Relaxed crystal structures

RbNaV2O6 (C2/c), relaxed in r2SCAN:
{"group": "C2/c", "cell": {"a": 10.623, "b": 10.359, "c": 5.82, "beta": 103.26}, "sites": [["Rb", "4e", 0, 0.3021, 0.25], ["Na", "4e", 0, 0.9032, 0.25], ["V", "8f", 0.2841, 0.0825, 0.2068], ["O", "8f", 0.1251, 0.0791, 0.1418], ["O", "8f", 0.3394, 0.2297, 0.2624], ["O", "8f", 0.3443, 0.0119, -0.0305]]}

RbNaY2O4 (P2/m), relaxed in r2SCAN:
{"group": "P2/m", "cell": {"a": 5.994, "b": 3.453, "c": 6.48, "beta": 108.78}, "sites": [["Rb", "1a", 0, 0, 0], ["Na", "1e", 0.5, 0.5, 0], ["Y", "1f", 0, 0.5, 0.5], ["Y", "1g", 0.5, 0, 0.5], ["O", "2m", 0.2366, 0, 0.6932], ["O", "2n", 0.2716, 0.5, 0.3185]]}

RbNaSc2O4 (C2/m), relaxed in r2SCAN:
{"group": "C2/m", "cell": {"a": 11.118, "b": 6.432, "c": 7.063, "beta": 120.46}, "sites": [["Rb", "4g", 0, 0.2529, 0], ["Na", "4i", 0.7661, 0, 0.0403], ["Sc", "4i", 0.249, 0, 0.4946], ["Sc", "4h", 0, 0.2514, 0.5], ["O", "8j", 0.7753, 0.2471, 0.3157], ["O", "4i", 0.0242, 0, 0.3244], ["O", "4i", 0.5304, 0, 0.3322]]}

RbNaIn2O4 (P2/m), relaxed in r2SCAN:
{"group": "P2/m", "cell": {"a": 5.726, "b": 3.308, "c": 6.378, "beta": 108.35}, "sites": [["Rb", "1a", 0, 0, 0], ["Na", "1e", 0.5, 0.5, 0], ["In", "1f", 0, 0.5, 0.5], ["In", "1g", 0.5, 0, 0.5], ["O", "2m", 0.2404, 0, 0.6946], ["O", "2n", 0.2729, 0.5, 0.3191]]}

Rb3Na2Y5O10 (C2/m), relaxed in r2SCAN:
{"group": "C2/m", "cell": {"a": 5.996, "b": 17.328, "c": 6.508, "beta": 107.64}, "sites": [["Rb", "2a", 0, 0, 0], ["Rb", "4g", 0, 0.3984, 0], ["Na", "4g", 0, 0.2059, 0], ["Y", "2d", 0, 0.5, 0.5], ["Y", "4h", 0, 0.1011, 0.5], ["Y", "4h", 0, 0.2992, 0.5], ["O", "4i", 0.2251, 0, 0.6747], ["O", "8j", 0.2267, 0.2027, 0.6945], ["O", "8j", 0.2289, 0.398, 0.6812]]}

Rb3Na2Y5O10 (P-1), relaxed in r2SCAN:
{"group": "P-1", "cell": {"a": 5.999, "b": 9.159, "c": 6.578, "alpha": 84.62, "beta": 107.82, "gamma": 109.09}, "sites": [["Rb", "1a", 0, 0, 0], ["Rb", "2i", 0.2036, 0.4014, 0.0009], ["Na", "2i", 0.6171, 0.192, 0.0554], ["Y", "1f", 0.5, 0, 0.5], ["Y", "2i", 0.1042, 0.1999, 0.5057], ["Y", "2i", 0.7019, 0.3986, 0.5065], ["O", "2i", 0.7667, 0.0028, 0.31], ["O", "2i", 0.3808, 0.2002, 0.3182], ["O", "2i", 0.963, 0.3915, 0.3165], ["O", "2i", 0.5748, 0.6009, 0.3217], ["O", "2i", 0.1712, 0.7997, 0.3167]]}

Rb3Na2Gd5O10 (P-1), relaxed in r2SCAN:
{"group": "P-1", "cell": {"a": 6.106, "b": 9.321, "c": 6.589, "alpha": 84.52, "beta": 108.15, "gamma": 109.09}, "sites": [["Rb", "1a", 0, 0, 0], ["Rb", "2i", 0.2037, 0.4019, 0.001], ["Na", "2i", 0.6144, 0.1908, 0.0488], ["Gd", "1f", 0.5, 0, 0.5], ["Gd", "2i", 0.1037, 0.1998, 0.505], ["Gd", "2i", 0.7018, 0.3982, 0.5064], ["O", "2i", 0.7643, 0.0028, 0.3058], ["O", "2i", 0.3803, 0.2006, 0.3155], ["O", "2i", 0.9612, 0.3906, 0.3137], ["O", "2i", 0.5744, 0.6015, 0.3193], ["O", "2i", 0.1704, 0.7995, 0.314]]}

Rb3Na2Y5O10 (P-1), relaxed in r2SCAN:
{"group": "P-1", "cell": {"a": 6.004, "b": 9.165, "c": 7.438, "alpha": 57.41, "beta": 105.81, "gamma": 109.14}, "sites": [["Rb", "1a", 0, 0, 0], ["Rb", "2i", 0.1997, 0.4026, -0.0001], ["Na", "2i", 0.5939, 0.2005, -0.0281], ["Y", "1b", 0, 0, 0.5], ["Y", "2i", 0.5996, 0.197, 0.5027], ["Y", "2i", 0.2026, 0.3994, 0.5035], ["O", "2i", 0.6988, 0.8802, 0.3028], ["O", "2i", 0.3117, 0.0752, 0.3183], ["O", "2i", 0.9107, 0.2699, 0.3251], ["O", "2i", 0.5039, 0.4802, 0.3141], ["O", "2i", 0.1177, 0.6724, 0.3168]]}

Rb3Na2Gd5O10 (P-1), relaxed in r2SCAN:
{"group": "P-1", "cell": {"a": 6.111, "b": 9.325, "c": 7.482, "alpha": 56.96, "beta": 105.99, "gamma": 109.14}, "sites": [["Rb", "1a", 0, 0, 0], ["Rb", "2i", 0.2, 0.403, -0.0004], ["Na", "2i", 0.5947, 0.1969, -0.0226], ["Gd", "1b", 0, 0, 0.5], ["Gd", "2i", 0.5995, 0.1969, 0.5031], ["Gd", "2i", 0.2032, 0.3994, 0.504], ["O", "2i", 0.6981, 0.8829, 0.2988], ["O", "2i", 0.3117, 0.0761, 0.3155], ["O", "2i", 0.9104, 0.2707, 0.3229], ["O", "2i", 0.503, 0.4816, 0.3116], ["O", "2i", 0.1182, 0.673, 0.3142]]}

Rb3Na2Lu5O10 (P-1), relaxed in r2SCAN:
{"group": "P-1", "cell": {"a": 5.857, "b": 8.943, "c": 7.381, "alpha": 58.01, "beta": 105.54, "gamma": 109.16}, "sites": [["Rb", "1a", 0, 0, 0], ["Rb", "2i", 0.1997, 0.4021, 0], ["Na", "2i", 0.5933, 0.2039, -0.033], ["Lu", "1b", 0, 0, 0.5], ["Lu", "2i", 0.5994, 0.1971, 0.5023], ["Lu", "2i", 0.2021, 0.3994, 0.5029], ["O", "2i", 0.6998, 0.8788, 0.3063], ["O", "2i", 0.3121, 0.0742, 0.3202], ["O", "2i", 0.9107, 0.2694, 0.3265], ["O", "2i", 0.5042, 0.4795, 0.316], ["O", "2i", 0.1179, 0.6715, 0.319]]}

Rb3Na2Lu5O10 (R-3m), relaxed in r2SCAN:
{"group": "R-3m", "cell": {"a": 3.368, "c": 91.265}, "sites": [["Rb", "3a", 0, 0, 0], ["Rb", "6c", 0, 0, 0.7976], ["Na", "6c", 0, 0, 0.3988], ["Lu", "3b", 0, 0, 0.5], ["Lu", "6c", 0, 0, 0.7023], ["Lu", "6c", 0, 0, 0.0953], ["O", "6c", 0, 0, 0.3565], ["O", "6c", 0, 0, 0.0482], ["O", "6c", 0, 0, 0.7495], ["O", "6c", 0, 0, 0.4411], ["O", "6c", 0, 0, 0.1542]]}

Rb3Na2Lu5O10 (C2/m), relaxed in r2SCAN:
{"group": "C2/m", "cell": {"a": 29.208, "b": 3.371, "c": 10.004, "beta": 142.01}, "sites": [["Rb", "2a", 0, 0, 0], ["Rb", "4i", 0.4031, 0, 0.0046], ["Na", "4i", 0.2023, 0, -0.0031], ["Lu", "2c", 0, 0, 0.5], ["Lu", "4i", 0.2055, 0, 0.5204], ["Lu", "4i", 0.3899, 0, 0.4638], ["O", "4i", 0.0287, 0, 0.3497], ["O", "4i", 0.2145, 0, 0.3141], ["O", "4i", 0.4145, 0, 0.3008], ["O", "4i", 0.6236, 0, 0.3463], ["O", "4i", 0.8031, 0, 0.2682]]}
